Relaxed structures: P63/mmc Mg(10-10) on Fm-3m La(100)

5 cells of Mg(10-10) on 6 of La(100), with [0001] along [001]; the film is strained by +0.4% and +0.4% in the plane and −0.1% along its normal. The learned potential PET-MAD placed the film on the substrate, for up to three pairs of terminations. DFT then relaxed up to 6 Å on each side of the interface, with the rest of the substrate held and the rest of the film rigid, and the same atoms of each slab alone.

The interface (La30Mg50), relaxed in r2SCAN+rVV10:
80
Lattice="3.7156 3.7156 0 -11.1469 11.1469 0 0 0 38.4" pbc="T T F"
La 0.005 3.695 7.003
La -3.711 7.411 7.003
La 0.005 7.411 7.003
La -7.427 11.126 7.003
La -3.711 11.126 7.003
La -7.427 14.842 7.003
La -1.851 5.562 9.351
La 1.865 5.562 9.351
La -5.566 9.277 9.351
La -1.851 9.277 9.351
La -9.282 12.993 9.351
La -5.566 12.993 9.351
La 0 0 12.069
La -3.716 3.716 12.069
La 0 3.716 12.069
La -7.431 7.431 12.069
La -3.716 7.431 12.069
La -7.431 11.147 12.069
La -1.886 5.611 14.6
La 1.853 5.569 14.595
La -9.228 12.948 14.566
La -1.787 9.213 14.729
La -5.657 13.084 14.722
La -5.575 9.294 14.899
La -0.184 0.193 16.933
La -7.435 7.434 16.94
La -3.515 3.517 16.98
La 0.025 3.689 17.335
La -7.742 11.461 17.645
La -3.427 7.138 17.654
Mg -5.588 9.301 19.471
Mg 1.846 5.577 19.799
Mg -2.548 9.975 19.828
Mg -4.921 12.35 19.814
Mg -0.473 7.896 20.108
Mg -7.006 14.428 20.087
Mg 1.163 2.544 20.54
Mg -1.203 4.91 20.488
Mg -3.515 7.223 21.001
Mg -7.666 11.376 20.998
Mg -3.741 11.163 22.545
Mg 2.948 4.475 22.654
Mg 0.729 6.694 22.653
Mg -1.546 8.97 22.76
Mg -5.931 13.355 22.752
Mg -0.021 3.729 23.458
Mg -2.241 5.949 23.529
Mg -8.945 12.653 23.535
Mg -4.511 8.219 23.653
Mg -6.681 10.389 23.656
Mg 1.835 5.587 25.432
Mg -0.394 7.817 25.432
Mg -2.624 10.046 25.432
Mg -4.853 12.275 25.432
Mg -7.082 14.505 25.432
Mg 1.092 2.615 26.338
Mg -1.137 4.844 26.338
Mg -3.367 7.074 26.338
Mg -5.596 9.303 26.338
Mg -7.825 11.532 26.338
Mg 2.95 4.475 28.192
Mg 0.721 6.704 28.192
Mg -1.509 8.934 28.192
Mg -3.738 11.163 28.192
Mg -5.967 13.392 28.192
Mg -0.023 3.729 29.035
Mg -2.253 5.958 29.035
Mg -4.482 8.188 29.035
Mg -6.712 10.417 29.035
Mg -8.941 12.647 29.035
Mg 1.833 5.589 30.968
Mg -0.396 7.818 30.968
Mg -2.625 10.047 30.968
Mg -4.855 12.277 30.968
Mg -7.084 14.506 30.968
Mg 1.091 2.616 31.717
Mg -1.139 4.845 31.717
Mg -3.368 7.074 31.717
Mg -5.597 9.304 31.717
Mg -7.827 11.533 31.717

The strained slab of P63/mmc Mg(10-10) alone (Mg50), relaxed in r2SCAN+rVV10:
50
Lattice="3.7156 3.7156 0 -11.1469 11.1469 0 0 0 25.6" pbc="T T F"
Mg 1.823 5.58 6.972
Mg -0.405 7.81 6.972
Mg -2.636 10.039 6.979
Mg -4.868 12.264 6.971
Mg -7.095 14.498 6.971
Mg 1.08 2.606 7.712
Mg -1.153 4.837 7.711
Mg -3.38 7.068 7.71
Mg -5.612 9.3 7.715
Mg -7.839 11.523 7.708
Mg 2.936 4.462 9.651
Mg 0.705 6.688 9.652
Mg -1.522 8.918 9.652
Mg -3.749 11.152 9.653
Mg -5.98 13.38 9.651
Mg -0.038 3.717 10.487
Mg -2.269 5.947 10.488
Mg -4.496 8.179 10.486
Mg -6.725 10.412 10.489
Mg -8.954 12.636 10.486
Mg 1.82 5.574 12.343
Mg -0.409 7.804 12.343
Mg -2.638 10.033 12.343
Mg -4.868 12.263 12.343
Mg -7.097 14.492 12.343
Mg 1.077 2.602 13.249
Mg -1.152 4.831 13.249
Mg -3.382 7.061 13.249
Mg -5.611 9.29 13.249
Mg -7.84 11.519 13.249
Mg 2.935 4.462 15.104
Mg 0.706 6.691 15.104
Mg -1.523 8.921 15.104
Mg -3.753 11.15 15.104
Mg -5.982 13.379 15.104
Mg -0.038 3.716 15.947
Mg -2.268 5.946 15.947
Mg -4.497 8.175 15.947
Mg -6.727 10.404 15.947
Mg -8.956 12.634 15.947
Mg 1.818 5.576 17.88
Mg -0.411 7.805 17.88
Mg -2.64 10.034 17.88
Mg -4.87 12.264 17.88
Mg -7.099 14.493 17.88
Mg 1.076 2.603 18.629
Mg -1.154 4.832 18.629
Mg -3.383 7.061 18.629
Mg -5.612 9.291 18.629
Mg -7.842 11.52 18.629
